Relaxed structures: P6322 CaTa4O11(10-12) on Pnma LaYO3(001)

1 cell of CaTa4O11(10-12) on 2 of LaYO3(001), with [1-210] along [100]; the film is strained by +4.1% and −2.1% in the plane and −0.6% along its normal. The learned potential PET-MAD placed the film on the substrate, for up to three pairs of terminations. DFT then relaxed up to 6 Å on each side of the interface, with the rest of the substrate held and the rest of the film rigid, and the same atoms of each slab alone.

The interface (10 Ca, 28 La, 194 O, 40 Ta and 28 Y atoms), relaxed in r2SCAN+rVV10:
300
Lattice="6.0746 0 0 0 16.9742 0 0 0 53.76" pbc="T T F"
O 2.26 0.183 7.043
O 2.263 4.059 7.047
O 2.26 8.67 7.043
O 2.263 12.546 7.047
O 0.551 6.366 7.455
O 0.551 14.853 7.455
La 2.94 6.367 7.57
La 2.94 14.854 7.57
La 3.257 2.121 7.75
La 3.257 10.608 7.75
Y 0.226 4.265 7.905
Y 0.224 8.466 7.906
Y 0.226 12.752 7.905
Y 0.224 16.953 7.906
O 5.654 2.121 8.047
O 5.654 10.609 8.047
O 4.309 4.893 8.943
O 4.305 7.842 8.937
O 4.309 13.38 8.943
O 4.305 16.329 8.937
O 1.014 4.527 9.863
O 1.011 8.207 9.863
O 1.014 13.014 9.863
O 1.011 16.694 9.863
O 2.721 2.122 9.989
O 2.721 10.609 9.989
La 5.748 6.364 10.625
La 5.748 14.851 10.625
Y 3.072 4.263 10.721
Y 3.071 8.466 10.721
Y 3.072 12.751 10.721
Y 3.071 16.953 10.721
La 0.363 2.122 10.9
La 0.363 10.609 10.9
O 3.391 6.366 11.505
O 3.391 14.853 11.505
O 4.896 0.587 11.878
O 4.896 3.657 11.878
O 4.896 9.074 11.878
O 4.896 12.144 11.878
O 1.859 0.587 12.56
O 1.859 3.657 12.56
O 1.859 9.074 12.56
O 1.859 12.144 12.56
O 0.364 6.365 12.922
O 0.364 14.852 12.922
La 3.339 2.122 13.593
La 3.339 10.609 13.593
Y 0 0 13.686
Y 0 4.244 13.686
Y 0 8.487 13.686
Y 0 12.731 13.686
La 2.735 6.365 13.779
La 2.735 14.852 13.779
O 5.711 2.122 14.45
O 5.711 10.609 14.45
O 4.215 4.83 14.812
O 4.215 7.901 14.812
O 4.215 13.317 14.812
O 4.215 16.388 14.812
O 1.178 4.83 15.494
O 1.178 7.901 15.494
O 1.178 13.317 15.494
O 1.178 16.388 15.494
O 2.674 2.122 15.856
O 2.674 10.609 15.856
La 5.772 6.365 16.527
La 5.772 14.852 16.527
Y 3.037 0 16.62
Y 3.037 4.244 16.62
Y 3.037 8.487 16.62
Y 3.037 12.731 16.62
La 0.302 2.122 16.713
La 0.302 10.609 16.713
O 3.401 6.365 17.383
O 3.401 14.852 17.383
O 4.896 0.587 17.746
O 4.896 3.657 17.746
O 4.896 9.074 17.746
O 4.896 12.144 17.746
O 1.859 0.587 18.427
O 1.859 3.657 18.427
O 1.859 9.074 18.427
O 1.859 12.144 18.427
O 0.364 6.365 18.79
O 0.364 14.852 18.79
La 3.339 2.122 19.46
La 3.339 10.609 19.46
Y 0 0 19.554
Y 0 4.244 19.554
La 2.735 6.365 19.647
Y 0 8.487 19.554
Y 0 12.731 19.554
La 2.735 14.852 19.647
O 5.711 2.122 20.317
O 5.711 10.609 20.317
O 4.215 4.83 20.68
O 4.215 7.901 20.68
O 4.215 13.317 20.68
O 4.215 16.388 20.68
O 1.25 7.882 21.304
O 1.295 13.361 21.297
O 1.268 16.385 21.328
O 1.145 4.739 21.395
O 2.709 2.123 21.741
O 2.679 10.632 21.792
Y 3.039 4.195 22.449
La 5.716 6.39 22.358
La 5.828 14.857 22.416
Y 3.034 8.549 22.507
Y 3.077 12.746 22.491
Y 3.102 16.958 22.505
La 0.291 2.198 22.578
La 0.244 10.543 22.567
O 3.256 6.359 23.084
O 5.147 8.615 23.244
O 5.232 12.54 23.248
O 3.404 14.842 23.309
O 5.164 0.392 23.447
O 4.867 3.807 23.704
O 1.944 0.833 24.222
O 1.802 9.084 24.421
O 1.809 3.901 24.453
O 2.019 12.272 24.57
O 0.182 6.367 24.748
O 0.542 14.82 24.776
La 2.514 6.25 25.178
O 5.106 10.551 25.155
Y 0.228 0.077 25.3
Y 5.916 8.523 25.302
Y 5.946 12.604 25.258
La 3.222 2.255 25.539
Y 5.937 4.255 25.608
La 2.791 14.549 25.568
O 5.488 2.101 25.902
La 2.994 10.759 25.983
O 3.784 8.063 26.145
O 4.497 16.122 26.129
O 4.206 12.915 26.519
O 3.809 4.666 26.579
O 2.61 0.325 27.227
O 1.231 5.436 27.292
O 0.598 11.208 27.477
O 5.777 8.294 27.708
O 2.106 2.837 27.833
O 0.218 0.246 27.888
O 2.075 8.977 27.921
O 1.633 14.329 27.891
Ta 4.476 16.729 27.887
Ta 3.818 8.206 27.993
Ta 2.692 4.636 28.195
Ca 5.587 13.173 28.481
O 3.618 6.527 28.765
Ta 0.482 9.848 28.776
O 4.325 9.943 28.795
Ta 1.766 1.117 28.884
O 4.298 15.159 28.851
O 3.973 1.239 29.009
O 4.325 4.039 29.22
O 3.535 12.782 29.526
Ta 2.458 14.456 29.562
Ca 5.805 5.963 29.688
O 0.237 1.991 29.816
O 1.684 4.712 29.934
O 2.027 16.439 29.881
O 1.972 10.537 29.955
O 5.728 11.297 30.043
O 0.987 13.489 30.315
Ta 4.576 2.554 30.405
O 0.146 8.466 30.359
O 2.563 2.156 30.533
Ta 3.734 11.072 30.452
O 5.716 3.978 31.362
O 3.195 14.657 31.502
Ta 1.606 3.602 31.566
Ta 0.675 12.027 31.636
O 4.111 9.607 31.69
O 5.155 6.6 31.91
O 4.646 1.391 31.991
O 3.414 4.045 31.993
O 2.645 11.84 31.962
O 4.934 12.462 32.065
Ta 5.707 8.521 32.227
Ca 2.661 16.972 32.295
O 0.575 10.287 32.503
O 1.2 2.068 32.721
O 1.101 4.959 32.974
Ta 4.906 4.96 32.972
O 1.188 13.445 32.976
Ta 3.455 13.447 32.976
O 1.202 7.847 33.223
O 0.592 16.563 33.477
Ta 5.694 1.341 33.657
Ca 2.655 9.823 33.652
O 4.952 14.334 33.94
O 5.126 3.268 33.999
O 3.395 5.825 33.958
O 4.69 8.489 33.991
O 2.659 15.003 34.033
O 4.134 0.215 34.231
Ta 1.582 6.295 34.402
O 3.242 12.143 34.437
Ta 0.7 14.79 34.407
O 5.695 5.881 34.594
O 2.659 7.721 35.368
O 0.207 1.456 35.528
Ta 4.62 7.304 35.567
Ta 3.736 15.789 35.56
O 1.096 13.389 35.737
O 5.696 15.574 35.932
O 1.651 5.109 35.977
O 0.363 7.766 36.006
O 2.087 10.334 35.966
O 1.914 16.243 36.022
Ca 5.692 3.775 36.317
Ta 2.658 12.262 36.311
O 3.629 14.012 36.489
O 4.237 5.749 36.738
Ta 0.418 0.154 36.993
O 4.225 0.152 36.993
Ta 1.869 8.641 36.989
O 4.138 8.64 36.991
O 4.239 11.528 37.24
O 3.63 3.27 37.494
Ta 2.657 5.022 37.674
Ca 5.692 13.504 37.669
O 1.915 1.04 37.957
O 2.089 6.949 38.016
O 0.358 9.506 37.975
O 1.653 12.169 38.008
O 5.696 1.71 38.05
O 1.096 3.896 38.248
Ta 3.737 1.496 38.424
Ta 4.619 9.976 38.419
O 0.204 15.823 38.454
O 2.657 9.562 38.611
O 5.697 11.402 39.385
O 3.245 5.137 39.545
Ta 0.699 2.495 39.577
Ta 1.583 10.985 39.584
O 4.134 0.096 39.754
O 2.659 2.28 39.949
O 4.952 2.95 40.039
O 4.689 8.79 39.994
O 3.4 11.447 40.023
O 5.124 14.015 39.983
Ca 2.655 7.456 40.334
Ta 5.695 15.943 40.328
O 0.592 0.719 40.507
O 1.2 9.43 40.755
O 1.188 3.833 41.01
Ta 3.455 3.834 41.01
O 1.101 12.321 41.008
Ta 4.906 12.322 41.006
O 1.202 15.209 41.257
O 0.592 6.95 41.511
Ca 2.729 0.364 41.741
Ta 5.699 8.72 41.784
O 4.927 4.751 41.945
O 4.595 15.769 41.877
O 2.62 5.424 42.049
O 3.426 13.29 42.024
O 5.122 10.671 42.053
O 4.121 7.597 42.209
Ta 0.641 5.231 42.408
Ta 1.591 13.756 42.4
O 3.198 2.572 42.498
O 5.724 13.233 42.608
Ta 3.661 6.171 43.541
Ta 4.607 14.607 43.5
O 2.675 15.069 43.597
O 1.055 3.804 43.704
O 0.15 8.887 43.662
O 5.649 6.037 43.943
O 1.692 12.351 43.85
O 0.392 15.023 44.029
O 1.918 6.671 44.174
O 4.561 16.541 44.223
O 2.048 0.707 44.281
Ca 5.771 11.215 44.327
Ta 2.508 2.779 44.514
O 3.582 4.472 44.54
O 4.192 7.703 44.792
O 4.306 13.275 44.841
Ta 1.684 15.99 45.217
Ta 0.387 7.465 45.335
O 4.337 2.164 45.505
Ca 5.747 4.097 45.525
O 3.709 10.767 45.453
Ta 2.463 12.462 45.524
Ta 4.607 0.354 45.817
O 1.535 2.838 46.021
Ta 3.675 8.97 46.005
O 2.024 14.238 46.063
O 1.94 8.319 46.297
O 1.159 11.491 46.269
O 0.245 16.672 46.32
O 0.121 6.097 46.441
O 3.105 16.57 46.574
O 5.349 8.718 46.736

The strained slab of P6322 CaTa4O11(10-12) alone (10 Ca, 110 O and 40 Ta atoms), relaxed in r2SCAN+rVV10:
160
Lattice="6.0746 0 0 0 16.9742 0 0 0 33.6" pbc="T T F"
O 2.923 6.054 7.04
O 3.152 0.762 7.262
O 0.065 10.911 7.329
O 0.224 0.615 7.468
O 2.04 3.114 7.652
O 5.355 7.835 7.713
O 1.514 14.405 7.794
O 1.775 8.603 7.898
Ta 3.47 7.769 8.036
Ta 4.614 16.878 8.008
Ca 5.763 12.988 8.221
Ta 2.8 4.682 8.312
O 4.328 15.07 8.319
Ta 1.683 1.262 8.542
Ta 0.207 9.607 8.554
O 4.095 9.557 8.819
O 4.46 4.014 8.882
O 3.524 12.704 9.186
Ta 2.531 14.36 9.281
O 3.5 6.619 9.449
O 2.033 16.628 9.481
O 4.601 0.671 9.622
Ca 5.796 6.272 9.673
O 1.783 10.534 9.685
O 0.41 2.243 9.787
O 1.568 4.833 9.75
O 5.573 11.194 9.883
O 2.714 2.283 10.084
O 1.022 13.42 10.087
Ta 3.565 10.919 10.165
O 0.138 8.411 10.296
Ta 4.637 2.595 10.35
O 5.706 4.034 11.19
Ta 1.579 3.551 11.347
O 3.168 14.695 11.266
Ta 0.624 12.019 11.397
O 4.048 9.624 11.564
O 3.411 4.014 11.722
O 2.629 11.855 11.714
O 5.159 6.606 11.842
O 4.556 1.53 11.927
O 4.968 12.569 11.928
Ta 5.696 8.602 12.113
Ca 2.692 16.853 12.092
O 0.566 10.311 12.376
O 1.204 2.067 12.544
O 1.105 4.958 12.797
Ta 4.91 4.959 12.795
O 1.192 13.444 12.799
Ta 3.459 13.446 12.799
O 1.205 7.846 13.046
O 0.596 16.562 13.3
Ta 5.698 1.34 13.48
Ca 2.659 9.822 13.475
O 5.13 3.267 13.822
O 3.399 5.824 13.781
O 4.694 8.488 13.814
O 4.956 14.332 13.763
O 2.663 15.002 13.856
O 4.137 0.214 14.054
Ta 1.586 6.294 14.225
Ta 0.703 14.789 14.23
O 3.245 12.141 14.26
O 5.699 5.88 14.417
O 2.663 7.72 15.191
O 0.211 1.455 15.351
Ta 4.624 7.303 15.39
Ta 3.74 15.788 15.383
O 1.1 13.388 15.56
O 1.655 5.108 15.8
O 0.367 7.765 15.829
O 2.091 10.333 15.789
O 5.7 15.573 15.755
O 1.918 16.242 15.845
Ca 5.696 3.774 16.14
Ta 2.661 12.261 16.134
O 3.633 14.011 16.312
O 4.241 5.748 16.561
Ta 0.422 0.152 16.816
O 4.229 0.151 16.816
Ta 1.873 8.64 16.812
O 4.142 8.639 16.814
O 4.243 11.527 17.063
O 3.634 3.268 17.317
Ta 2.661 5.021 17.497
Ca 5.696 13.502 17.492
O 1.918 1.039 17.78
O 2.092 6.947 17.839
O 0.362 9.505 17.798
O 1.656 12.168 17.831
O 5.7 1.709 17.873
O 1.1 3.895 18.071
Ta 3.741 1.495 18.247
Ta 4.623 9.975 18.242
O 0.208 15.822 18.277
O 2.661 9.561 18.434
O 5.7 11.4 19.208
Ta 0.703 2.494 19.4
O 3.248 5.136 19.369
Ta 1.587 10.984 19.407
O 4.138 0.095 19.577
O 2.663 2.279 19.772
O 4.692 8.789 19.817
O 3.404 11.446 19.846
O 5.128 14.014 19.806
O 4.955 2.948 19.862
Ca 2.659 7.455 20.157
Ta 5.699 15.942 20.151
O 0.596 0.718 20.329
O 1.204 9.429 20.578
O 1.192 3.832 20.833
Ta 3.459 3.833 20.833
O 1.105 12.32 20.831
Ta 4.91 12.321 20.829
O 1.205 15.207 21.08
O 0.596 6.949 21.334
Ca 2.733 0.363 21.564
Ta 5.702 8.719 21.607
O 4.599 15.768 21.7
O 4.931 4.75 21.768
O 3.429 13.289 21.847
O 2.624 5.423 21.872
O 5.126 10.67 21.876
O 4.125 7.596 22.032
Ta 0.645 5.23 22.231
Ta 1.594 13.755 22.223
O 3.202 2.571 22.322
O 5.728 13.232 22.431
Ta 4.611 14.605 23.323
Ta 3.665 6.17 23.364
O 2.679 15.068 23.42
O 1.059 3.802 23.527
O 0.153 8.886 23.485
O 1.696 12.35 23.673
O 5.653 6.036 23.766
O 0.396 15.022 23.852
O 1.922 6.67 23.997
O 4.564 16.54 24.046
O 2.052 0.706 24.104
Ca 5.775 11.214 24.15
Ta 2.512 2.778 24.337
O 3.585 4.471 24.363
O 4.196 7.702 24.615
O 4.31 13.274 24.664
Ta 1.688 15.989 25.04
Ta 0.39 7.464 25.158
O 4.341 2.163 25.328
Ca 5.75 4.096 25.348
O 3.713 10.766 25.276
Ta 2.467 12.461 25.347
Ta 4.611 0.353 25.64
O 1.539 2.837 25.844
Ta 3.679 8.969 25.828
O 2.027 14.237 25.886
O 1.944 8.318 26.12
O 1.163 11.49 26.092
O 0.249 16.671 26.143
O 0.125 6.096 26.264
O 3.109 16.569 26.397
O 5.353 8.717 26.559
